Relaxed structures from a DFT study of the Σ7 (321)[-111] symmetric tilt grain boundary in CsCl-type RhAl

They can include metastable forms and reference structures, such as a clean host or a free molecule. Learned potentials proposed many of the starting structures, and made any amorphous part.

One form of the boundary (30 Al and 30 Rh atoms), relaxed in r2SCAN:
60
Lattice="5.159 0 0 1.7197 6.4344 0 0 0 24.6141" pbc="T T T"
Al 2.551 4.43 0.027
Rh 5.135 4.429 0.041
Al 2.554 0.299 0.864
Rh 5.134 0.298 0.859
Rh 1.699 2.607 1.642
Al 4.293 2.603 1.695
Rh 3.407 4.866 2.396
Al 5.963 4.872 2.405
Rh 3.382 0.805 3.204
Al 0.826 0.789 3.263
Rh 5.126 3.031 4.113
Al 2.546 3.037 4.279
Rh 1.676 5.357 4.647
Al 4.24 5.334 4.68
Rh 1.688 1.096 5.668
Al 4.252 1.143 5.701
Al 2.583 5.243 6.903
Rh 5.139 5.364 6.928
Al 0.809 2.922 7.304
Rh 3.389 2.817 7.545
Al 4.326 0.652 8.44
Rh 1.725 0.64 8.469
Rh 1.698 4.744 9.207
Al 4.263 4.715 9.16
Al 2.601 2.475 9.937
Rh 5.176 2.477 9.971
Al 0.866 0.155 10.766
Rh 3.448 0.154 10.81
Rh 3.446 4.296 11.578
Al 6.026 4.298 11.583
Rh 1.744 2.005 12.348
Al 4.328 2.004 12.334
Rh 1.744 6.137 13.166
Al 4.325 6.135 13.171
Rh 5.18 3.827 13.949
Al 2.586 3.831 14.003
Al 0.916 1.563 14.712
Rh 3.472 1.569 14.703
Rh 3.497 5.63 15.511
Al 6.053 5.645 15.57
Rh 1.753 3.404 16.42
Al 4.332 3.397 16.586
Al 2.638 1.1 16.987
Rh 5.203 1.078 16.954
Al 2.627 5.291 18.008
Rh 5.191 5.339 17.975
Rh 1.74 1.071 19.235
Al 4.296 1.192 19.21
Al 6.069 3.512 19.611
Rh 3.49 3.617 19.852
Al 2.552 5.782 20.747
Rh 5.154 5.795 20.776
Al 2.615 1.719 21.467
Rh 5.18 1.691 21.514
Al 4.277 3.959 22.244
Rh 1.702 3.957 22.278
Rh 3.431 6.281 23.117
Al 6.013 6.279 23.073
Al 0.852 2.137 23.89
Rh 3.433 2.138 23.885

The cleaved cell (30 Al and 30 Rh atoms), relaxed in r2SCAN:
60
Lattice="5.159 0 0 1.7197 6.4344 0 0 0 37.6141" pbc="T T F"
Al 2.591 5.184 7.188
Rh 5.179 5.154 7.248
Al 0.821 2.89 7.818
Rh 3.37 2.908 7.968
Al 4.276 0.639 8.544
Rh 1.679 0.636 8.672
Al 4.283 4.746 9.47
Rh 1.706 4.771 9.546
Al 2.58 2.455 10.246
Rh 5.163 2.456 10.28
Al 0.877 0.173 11.027
Rh 3.452 0.159 11.079
Rh 3.441 4.298 11.872
Al 6.017 4.295 11.877
Rh 1.741 2.003 12.643
Al 4.319 2.002 12.629
Al 4.329 6.138 13.445
Rh 1.746 6.139 13.454
Rh 5.18 3.829 14.241
Al 2.586 3.834 14.288
Al 0.917 1.564 15
Rh 3.473 1.569 14.995
Rh 3.501 5.633 15.8
Al 6.057 5.648 15.853
Rh 1.755 3.407 16.709
Al 4.334 3.401 16.869
Rh 5.206 1.08 17.243
Al 2.641 1.101 17.274
Al 2.635 5.293 18.293
Rh 5.197 5.342 18.263
Rh 1.75 1.078 19.523
Al 4.305 1.2 19.497
Al 6.078 3.521 19.904
Rh 3.5 3.626 20.139
Al 2.562 5.789 21.034
Rh 5.164 5.803 21.061
Al 2.624 1.728 21.756
Rh 5.19 1.699 21.799
Al 4.289 3.97 22.537
Rh 1.713 3.969 22.566
Rh 3.44 6.287 23.4
Al 6.021 6.286 23.359
Al 0.86 2.147 24.172
Rh 3.442 2.15 24.164
Al 2.563 4.441 24.95
Rh 5.148 4.439 24.95
Rh 5.136 0.306 25.747
Al 2.557 0.302 25.752
Rh 1.707 2.606 26.53
Al 4.292 2.619 26.585
Rh 3.415 4.896 27.323
Al 5.989 4.896 27.357
Al 0.821 0.754 28.144
Rh 3.401 0.782 28.067
Rh 5.093 3.08 28.939
Al 2.531 3.083 29.066
Rh 1.624 5.35 29.638
Al 4.232 5.333 29.786
Rh 1.715 1.164 30.364
Al 4.287 1.19 30.426
